Relaxed structures: P41212 TeO2(101) on P4/nmm PrOBr(001)

2 cells of TeO2(101) on 5 of PrOBr(001), with [010] along [120]; the film is strained by +2.2% and −4.0% in the plane and +1.3% along its normal. The learned potential PET-MAD placed the film on the substrate, for up to three pairs of terminations. DFT then relaxed up to 6 Å on each side of the interface, with the rest of the substrate held and the rest of the film rigid, and the same atoms of each slab alone.

The interface (30 Br, 110 O, 30 Pr and 40 Te atoms), relaxed in r2SCAN+rVV10:
210
Lattice="4.1023 8.2046 0 -8.2046 4.1023 0 0 0 56" pbc="T T F"
Br -6.153 4.104 6.898
Br -2.051 4.104 6.898
Br 2.051 4.104 6.898
Br -2.051 8.207 6.898
Br 2.051 8.207 6.898
Pr -4.098 2.05 8.501
Pr 0.004 2.05 8.501
Pr -4.098 6.153 8.501
Pr 0.004 6.153 8.501
Pr -4.098 10.255 8.501
O -2.046 2.052 9.715
O -8.198 4.104 9.716
O -4.095 4.104 9.716
O 0.007 4.104 9.716
O -6.149 6.154 9.715
O -2.046 6.154 9.715
O 2.056 6.154 9.715
O -4.095 8.206 9.716
O 0.007 8.206 9.716
O -2.046 10.256 9.715
Pr -6.154 4.105 10.934
Pr -2.051 4.105 10.934
Pr 2.051 4.105 10.934
Pr -2.051 8.207 10.934
Pr 2.051 8.207 10.934
Br -4.102 2.051 12.443
Br 0 2.051 12.443
Br -4.102 6.153 12.443
Br 0 6.153 12.443
Br -4.102 10.256 12.443
Br -6.153 4.102 14.456
Br -2.051 4.102 14.456
Br 2.051 4.102 14.456
Br -2.051 8.205 14.456
Br 2.051 8.205 14.456
Pr -4.102 2.051 15.947
Pr 0 2.051 15.947
Pr -4.102 6.153 15.947
Pr 0 6.153 15.947
Pr -4.102 10.256 15.947
O 0 0 17.133
O -2.051 2.051 17.133
O -4.102 4.102 17.133
O 0 4.102 17.133
O -6.153 6.153 17.133
O -2.051 6.153 17.133
O 2.051 6.153 17.133
O -4.102 8.205 17.133
O 0 8.205 17.133
O -2.051 10.256 17.133
Pr -6.153 4.102 18.319
Pr -2.051 4.102 18.319
Pr 2.051 4.102 18.319
Pr -2.051 8.205 18.319
Pr 2.051 8.205 18.319
Br -4.102 2.051 19.81
Br 0 2.051 19.81
Br -4.102 6.153 19.81
Br 0 6.153 19.81
Br -4.102 10.256 19.81
Br -6.153 4.102 21.823
Br -2.051 4.102 21.823
Br 2.051 4.102 21.823
Br -2.051 8.205 21.823
Br 2.051 8.205 21.823
Pr 0 2.044 23.307
Pr -4.101 6.164 23.318
Pr 0.003 6.159 23.315
Pr -4.105 10.246 23.326
Pr -0.002 10.255 23.315
O -2.049 2.046 24.498
O -4.101 4.104 24.499
O 0.001 4.1 24.48
O -6.154 6.156 24.496
O -2.052 6.158 24.497
O 2.051 6.156 24.516
O -4.103 8.207 24.529
O 0.002 8.208 24.502
O 4.1 8.199 24.507
O -2.052 10.252 24.512
Pr -6.155 4.107 25.671
Pr -2.039 4.101 25.668
Pr 2.027 4.102 25.696
Pr -2.036 8.2 25.705
Pr 2.047 8.211 25.697
Br -4.112 6.133 27.246
Br -0.038 6.131 27.24
Br 0.032 2.079 27.261
Br 0.011 10.229 27.265
Br -4.1 10.291 27.297
O -2.137 8.378 29.786
O -4.188 4.114 29.939
Te -6.107 4.207 30.007
O 1.814 4.565 29.995
Te -4.036 8.31 30.013
O -0.148 0.355 30.125
O -1.887 2.677 30.386
O 0.091 6.848 30.397
Te -2.312 4.483 30.736
Te -0.259 8.659 30.747
O -6.163 5.803 30.99
O -4.174 9.843 31.092
O -5.997 3.027 31.541
Te 1.185 5.442 31.497
O -3.846 7.102 31.54
Te -0.836 1.314 31.57
O -0.514 4.64 31.821
O 1.551 8.74 31.841
O -1.101 8.552 32.434
O -3.096 4.419 32.458
O 1.773 3.698 32.737
Te -5.204 6.415 32.753
O 3.778 7.785 32.816
Te -3.189 10.5 32.793
Te -3.423 2.924 33.945
Te -1.376 7.026 33.944
O -1.564 2.654 34.044
O 0.481 6.777 34.028
O -6.171 3.484 34.134
O -4.121 7.579 34.133
O -7.277 5.887 34.609
O -5.238 9.985 34.619
Te 0.166 3.494 34.946
Te 2.214 7.602 34.946
O -3.714 4.414 35.06
O -1.662 8.516 35.06
O -3.438 1.764 35.701
O -1.387 5.866 35.701
Te -6.548 4.325 35.79
Te -4.497 8.427 35.79
O 1.897 3.854 36.141
O 3.948 7.956 36.141
O -0.705 3.255 36.609
O 1.346 7.357 36.609
O -4.168 6.467 36.651
O -2.117 10.569 36.651
Te -2.786 5.179 36.799
Te -0.734 9.282 36.799
Te -1.072 1.732 38.06
O -7.391 5.619 38.145
Te 0.979 5.834 38.06
O -5.339 9.721 38.145
O -3.893 2.344 38.217
O -1.842 6.447 38.217
O -4.916 4.744 38.733
O -2.865 8.846 38.733
Te -5.694 6.456 39.069
Te -3.643 10.558 39.069
O -1.391 3.252 39.155
O 0.66 7.354 39.155
O -1.115 0.602 39.796
O 0.936 4.705 39.796
Te -4.226 3.164 39.885
Te -2.175 7.266 39.885
O -3.985 6.795 40.236
O -1.934 10.897 40.236
O -1.845 5.306 40.746
O -6.587 6.196 40.704
O 0.206 9.408 40.746
O -4.536 10.298 40.704
Te -0.463 4.018 40.894
Te 1.588 8.12 40.894
O -5.068 4.458 42.24
Te -6.954 4.672 42.155
O -3.017 8.56 42.24
Te -4.902 8.775 42.155
O -1.57 1.183 42.312
O 0.481 5.285 42.312
O -2.594 3.583 42.828
O -0.543 7.685 42.828
Te -3.372 5.294 43.164
Te -1.321 9.397 43.164
O 0.932 2.091 43.25
O 2.983 6.193 43.25
O -6.997 3.543 43.891
O -4.946 7.646 43.891
Te -1.903 2.002 43.979
Te 0.148 6.105 43.979
O -1.671 5.67 44.35
O 0.381 9.772 44.35
O -4.293 5.07 44.804
O -2.242 9.173 44.804
O 0.538 4.159 44.862
O 2.589 8.262 44.862
Te -6.335 6.952 45.001
Te -4.284 11.054 45.001
O -2.656 3.386 46.157
Te -4.516 3.485 46.212
O -0.605 7.489 46.157
Te -2.465 7.587 46.212
O -7.364 3.982 46.516
O -5.313 8.084 46.516
O -0.617 2.067 47.154
O 1.434 6.169 47.154
Te -0.935 3.926 47.406
O -4.712 5.004 47.428
Te 1.116 8.029 47.406
O -2.66 9.106 47.428
O -4.375 2.323 47.937
O -2.323 6.426 47.937
Te -7.776 4.663 48.246
Te -5.725 8.765 48.246
O 0.802 3.86 48.599
O 2.853 7.962 48.599
O -2.109 3.954 48.87
O -0.058 8.056 48.87
Te -3.647 5.552 48.976
Te -1.596 9.654 48.976
O -4.777 7.126 49.113
O -2.726 11.229 49.113

The strained slab of P41212 TeO2(101) alone (80 O and 40 Te atoms), relaxed in r2SCAN+rVV10:
120
Lattice="4.1023 8.2046 0 -8.2046 4.1023 0 0 0 33.6" pbc="T T F"
O -4.189 4.24 7.184
O -2.138 8.341 7.184
Te -6.115 4.235 7.324
Te -4.064 8.337 7.325
O -0.137 0.415 7.403
O 1.915 4.517 7.404
O -1.942 2.685 7.696
O 0.11 6.788 7.696
Te -2.319 4.5 8.04
Te -0.267 8.603 8.039
O -6.191 5.801 8.358
O -4.14 9.903 8.358
Te -0.855 1.327 8.865
O -5.946 3.042 8.85
Te 1.197 5.43 8.865
O -3.894 7.144 8.85
O -0.486 4.597 9.128
O 1.565 8.699 9.128
O -3.108 4.428 9.759
O -1.056 8.53 9.759
O 1.772 3.708 10.118
Te -5.206 6.419 10.089
O 3.823 7.811 10.118
Te -3.156 10.521 10.089
Te -3.404 2.926 11.271
Te -1.353 7.029 11.271
O -1.545 2.665 11.364
O 0.506 6.768 11.364
O -6.148 3.478 11.461
O -4.097 7.58 11.461
O -7.256 5.888 11.94
O -5.205 9.991 11.94
Te 0.189 3.5 12.273
Te 2.24 7.602 12.273
O -3.688 4.416 12.388
O -1.637 8.518 12.388
O -3.412 1.766 13.028
O -1.361 5.868 13.028
Te -6.523 4.327 13.117
Te -4.471 8.429 13.117
O 1.922 3.856 13.468
O 3.974 7.958 13.468
O -0.679 3.257 13.936
O 1.372 7.359 13.936
O -4.142 6.469 13.978
O -2.091 10.571 13.978
Te -2.76 5.181 14.126
Te -0.709 9.284 14.126
Te -1.046 1.734 15.387
Te 1.005 5.836 15.387
O -3.867 2.346 15.544
O -7.365 5.621 15.473
O -1.816 6.449 15.544
O -5.313 9.723 15.473
O -4.891 4.746 16.061
O -2.839 8.848 16.061
Te -5.669 6.458 16.396
Te -3.618 10.56 16.396
O -1.365 3.254 16.483
O 0.686 7.356 16.483
O -1.09 0.604 17.123
O 0.962 4.707 17.123
Te -4.2 3.166 17.212
Te -2.149 7.268 17.212
O -3.959 6.797 17.563
O -1.908 10.899 17.563
O -6.561 6.198 18.031
O -4.51 10.3 18.031
O -1.819 5.308 18.073
O 0.232 9.41 18.073
Te -0.437 4.02 18.221
Te 1.614 8.123 18.221
Te -6.928 4.674 19.482
Te -4.877 8.777 19.482
O -1.544 1.185 19.639
O -5.042 4.46 19.567
O 0.507 5.287 19.639
O -2.991 8.562 19.567
O -2.568 3.584 20.155
O -0.517 7.687 20.155
Te -3.346 5.296 20.491
Te -1.295 9.399 20.491
O 0.958 2.093 20.578
O 3.009 6.195 20.578
O -6.971 3.545 21.218
O -4.92 7.648 21.218
Te -1.877 2.004 21.307
Te 0.174 6.107 21.307
O -1.645 5.672 21.678
O 0.406 9.774 21.678
O -4.267 5.072 22.131
O -2.216 9.175 22.131
O 0.563 4.161 22.189
O 2.615 8.264 22.189
Te -6.309 6.954 22.328
Te -4.258 11.056 22.328
O -2.631 3.388 23.484
Te -4.49 3.487 23.539
O -0.58 7.49 23.484
Te -2.439 7.589 23.539
O -7.338 3.984 23.843
O -5.287 8.086 23.843
O -0.591 2.069 24.481
O 1.46 6.171 24.481
Te -0.909 3.929 24.733
Te 1.142 8.031 24.733
O -4.686 5.006 24.755
O -2.635 9.108 24.755
O -4.349 2.325 25.265
O -2.298 6.428 25.265
Te -7.75 4.665 25.573
Te -5.699 8.767 25.573
O 0.828 3.862 25.926
O 2.879 7.964 25.926
O -2.083 3.956 26.197
O -0.032 8.058 26.197
Te -3.621 5.554 26.303
Te -1.57 9.656 26.303
O -4.751 7.128 26.441
O -2.7 11.23 26.441
